Relaxed point defects in PrCr2Al20 (Fd-3m)

Each is one defect in a periodic cell, named by the atoms that it adds and removes. Nearby atoms may have rearranged, and its site needn't be the most stable one. Unless it was free, the lattice is the bulk crystal's, which may come from another functional.

One Pr vacancy (Al80Cr8Pr3, net moment 12.5 μB), relaxed in r2SCAN:
91
Lattice="0 -7.2088 7.2088 0 -7.2088 -7.2088 14.4176 0 0" pbc="T T T"
Cr 7.203 -7.208 -7.208
Al 0.125 -7.092 -7.092
Al 4.661 -6.354 -6.354
Al 11.657 -8.037 -6.088
Al 9.011 -7.365 -5.407
Al 7.031 -5.407 -5.407
Al 10.991 -5.407 -5.407
Al 6.365 -8.037 -4.725
Al 0.855 -8.271 -4.454
Al 13.361 -6.354 -4.459
Al 4.661 -4.459 -4.459
Al 9.984 -9.693 -4.441
Al 12.622 -9.006 -3.766
Al 3.479 -7.092 -3.722
Al 0.125 -3.722 -3.722
Cr 0.001 -10.808 -3.6
Al 7.193 -10.807 -3.598
Cr 10.819 -7.208 -3.606
Cr 7.203 -3.606 -3.606
Al 9.011 -5.407 -3.448
Al 2.471 -9.981 -2.772
Al 8.319 -8.045 -2.769
Al 6.365 -6.088 -2.777
Al 11.657 -4.725 -2.777
Al 9.703 -2.769 -2.769
Al 9.984 -11.65 -2.484
Al 0.855 -6.36 -2.542
Al 2.75 -4.454 -2.542
Al 12.622 -10.975 -1.797
Al 0.154 -9.011 -1.802
Pr 5.343 -9.011 -1.802
Al 10.652 -9.011 -1.802
Al 12.622 -7.047 -1.807
Al 5.4 -3.766 -1.807
Al 3.45 -1.802 -1.802
Al 7.37 -1.802 -1.802
Pr 12.679 -1.802 -1.802
Al 0.855 -11.662 -1.063
Al 9.984 -6.372 -1.121
Al 8.038 -4.441 -1.121
Al 11.657 -13.297 -0.828
Al 6.365 -11.934 -0.828
Al 8.319 -9.977 -0.836
Al 2.471 -8.041 -0.833
Al 4.428 -6.085 -0.837
Al 13.594 -4.729 -0.837
Al 1.133 -2.772 -0.833
Al 9.703 -0.836 -0.836
Al 9.011 -12.615 -0.156
Al 1.802 -5.407 -0.176
Cr 10.819 -10.814 0.001
Cr 0.001 -7.214 -0.005
Al 7.193 -7.215 -0.006
Cr 3.604 -3.6 -0.005
Al 10.829 -3.598 -0.006
Al 3.479 -10.93 0.117
Al 12.622 -9.016 0.162
Al 5.4 -1.797 0.162
Al 0.855 -9.751 0.849
Al 9.984 -8.329 0.837
Al 11.934 -6.375 0.834
Al 6.088 -4.438 0.834
Al 8.038 -2.484 0.837
Al 2.75 -1.063 0.849
Al 13.361 -11.668 0.855
Al 6.365 -9.985 1.12
Al 4.428 -8.046 1.124
Al 13.594 -2.767 1.124
Al 9.011 -10.657 1.802
Al 1.802 -7.385 1.802
Al 3.753 -5.407 1.802
Pr 9.011 -5.407 1.802
Al 14.269 -5.407 1.802
Al 1.802 -3.428 1.802
Al 11.657 -9.985 2.484
Al 13.594 -8.046 2.48
Al 4.428 -2.767 2.48
Al 2.75 -9.751 2.755
Al 8.038 -8.329 2.768
Al 6.088 -6.375 2.77
Al 11.934 -4.438 2.77
Al 5.4 -9.016 3.443
Cr 3.604 -7.214 3.609
Al 10.829 -7.215 3.611
Al 1.802 -5.407 3.78
Al 1.133 -8.041 4.437
Al 13.594 -6.085 4.442
Al 4.428 -4.729 4.442
Al 8.038 -6.372 4.725
Al 5.4 -7.047 5.411
Al 2.75 -6.36 6.146

One Cr vacancy (Al80Cr7Pr4, net moment 10.1 μB), relaxed in r2SCAN:
91
Lattice="0 -7.2088 7.2088 0 -7.2088 -7.2088 14.4176 0 0" pbc="T T T"
Al 4.726 -6.367 -6.367
Al 11.641 -8.051 -6.091
Al 8.956 -7.379 -5.463
Al 7.042 -5.455 -5.455
Pr 1.809 -5.411 -5.411
Al 10.949 -5.427 -5.427
Al 6.375 -8.042 -4.724
Al 9.982 -9.691 -4.439
Al 0.833 -8.328 -4.436
Al 13.293 -6.37 -4.437
Al 4.73 -4.431 -4.431
Al 12.617 -9.009 -3.763
Al 3.577 -7.216 -3.586
Cr 10.805 -7.22 -3.621
Al 0 -3.604 -3.604
Cr 7.209 -3.604 -3.604
Al 8.993 -5.426 -3.469
Al 2.48 -9.98 -2.772
Al 8.326 -8.052 -2.778
Al 6.362 -6.081 -2.778
Al 11.644 -4.735 -2.788
Al 9.688 -2.778 -2.778
Al 9.982 -11.647 -2.483
Al 0.841 -6.372 -2.487
Al 2.774 -4.421 -2.474
Al 12.617 -10.972 -1.801
Al 0.15 -9.009 -1.8
Pr 5.407 -9.018 -1.809
Al 10.656 -9.015 -1.806
Al 12.613 -7.056 -1.809
Al 5.425 -3.74 -1.782
Al 3.468 -1.781 -1.781
Al 7.375 -1.754 -1.754
Pr 12.609 -1.798 -1.798
Al 0.833 -11.645 -1.119
Al 9.979 -6.382 -1.13
Al 8.055 -4.431 -1.128
Al 11.641 -13.299 -0.842
Al 6.375 -11.933 -0.833
Al 8.326 -9.987 -0.844
Al 2.493 -8.043 -0.834
Al 4.438 -6.079 -0.827
Al 13.577 -4.722 -0.837
Al 1.125 -2.772 -0.839
Al 9.692 -0.842 -0.842
Al 8.956 -12.672 -0.17
Al 1.804 -5.4 -0.153
Al 3.577 -10.795 -0.007
Cr 10.805 -10.829 -0.011
Cr 0 -7.209 0
Al 7.209 -7.209 0
Cr 3.613 -3.588 0.011
Al 10.841 -3.623 0.007
Al 0 0 0
Al 12.613 -9.018 0.153
Al 5.462 -1.746 0.17
Al 13.293 -11.646 0.839
Al 0.841 -9.696 0.837
Al 9.979 -8.339 0.827
Al 11.925 -6.375 0.834
Al 6.092 -4.431 0.844
Al 8.042 -2.484 0.833
Al 2.777 -1.118 0.842
Al 6.362 -9.987 1.128
Al 4.438 -8.036 1.13
Al 13.585 -2.773 1.119
Al 8.993 -10.677 1.782
Al 1.804 -7.362 1.809
Al 3.762 -5.402 1.806
Pr 9.011 -5.4 1.809
Al 14.267 -5.408 1.8
Al 1.801 -3.446 1.801
Al 11.644 -9.997 2.474
Al 13.577 -8.046 2.487
Al 4.436 -2.77 2.483
Al 2.774 -9.683 2.788
Al 8.055 -8.337 2.778
Al 6.092 -6.365 2.778
Al 11.938 -4.437 2.772
Al 5.425 -8.991 3.469
Cr 3.613 -7.198 3.621
Al 10.841 -7.201 3.586
Cr 0 -3.604 3.604
Al 7.209 -3.604 3.604
Al 1.801 -5.408 3.763
Al 1.125 -8.048 4.437
Al 13.585 -6.089 4.436
Al 4.436 -4.726 4.439
Al 8.042 -6.376 4.724
Al 5.462 -7.039 5.463
Al 2.777 -6.366 6.091

One Al vacancy (Al79Cr8Pr4, net moment 12.6 μB), relaxed in r2SCAN:
91
Lattice="0 -7.2088 7.2088 0 -7.2088 -7.2088 14.4176 0 0" pbc="T T T"
Al 4.728 -6.373 -6.373
Al 11.646 -8.037 -6.086
Al 9.013 -7.363 -5.408
Pr 1.796 -5.414 -5.414
Al 7.056 -5.406 -5.406
Al 10.973 -5.412 -5.412
Al 6.375 -8.04 -4.725
Al 9.987 -9.691 -4.44
Al 0.833 -8.332 -4.432
Al 13.294 -6.372 -4.434
Al 4.724 -4.441 -4.441
Al 12.624 -9.003 -3.764
Al 3.618 -7.209 -3.618
Cr 10.805 -7.213 -3.596
Al 0 -3.604 -3.604
Cr 7.209 -3.604 -3.604
Al 9.015 -5.403 -3.45
Al 2.483 -9.982 -2.773
Al 8.33 -8.043 -2.77
Al 6.375 -6.086 -2.774
Al 11.651 -4.726 -2.777
Al 9.694 -2.768 -2.768
Al 9.987 -11.649 -2.482
Al 0.838 -6.378 -2.481
Al 2.767 -4.432 -2.483
Al 12.624 -10.973 -1.794
Al 0.156 -9.011 -1.803
Pr 5.407 -9.009 -1.801
Al 10.661 -9.012 -1.803
Al 12.616 -7.05 -1.803
Al 5.402 -3.759 -1.805
Al 3.445 -1.797 -1.797
Al 7.362 -1.802 -1.802
Pr 12.622 -1.795 -1.795
Al 0.833 -11.641 -1.124
Al 9.98 -6.376 -1.121
Al 8.043 -4.435 -1.123
Al 11.646 -13.295 -0.828
Al 6.375 -11.934 -0.832
Al 8.33 -9.979 -0.834
Al 2.491 -8.046 -0.837
Al 4.438 -6.088 -0.832
Al 13.58 -4.728 -0.831
Al 1.123 -2.774 -0.837
Al 9.69 -0.836 -0.836
Al 9.013 -12.616 -0.154
Al 1.801 -5.406 -0.159
Al 3.618 -10.826 -0.001
Cr 10.805 -10.805 -0.004
Cr 0 -7.209 0
Al 7.209 -7.209 0
Cr 3.612 -3.613 0.004
Al 10.8 -3.591 0.001
Cr 7.209 0 0
Al 12.616 -9.012 0.159
Al 5.404 -1.801 0.154
Al 13.294 -11.643 0.837
Al 0.838 -9.69 0.831
Al 9.98 -8.33 0.832
Al 11.927 -6.372 0.837
Al 6.088 -4.439 0.834
Al 8.042 -2.484 0.832
Al 2.772 -1.123 0.828
Al 6.375 -9.983 1.123
Al 4.438 -8.041 1.121
Al 13.584 -2.777 1.124
Al 9.015 -10.659 1.805
Al 1.801 -7.368 1.803
Al 3.757 -5.406 1.803
Pr 9.01 -5.408 1.801
Al 14.261 -5.406 1.803
Al 1.793 -3.445 1.794
Al 11.651 -9.986 2.483
Al 13.58 -8.04 2.481
Al 4.43 -2.769 2.482
Al 2.767 -9.691 2.777
Al 8.043 -8.332 2.774
Al 6.088 -6.375 2.77
Al 11.935 -4.435 2.773
Al 5.402 -9.014 3.45
Cr 3.612 -7.205 3.596
Al 10.8 -7.208 3.618
Cr 0 -3.604 3.604
Al 7.209 -3.604 3.604
Al 1.793 -5.415 3.764
Al 1.123 -8.046 4.434
Al 13.584 -6.085 4.432
Al 4.43 -4.726 4.44
Al 8.042 -6.377 4.725
Al 5.404 -7.054 5.408
Al 2.772 -6.381 6.086
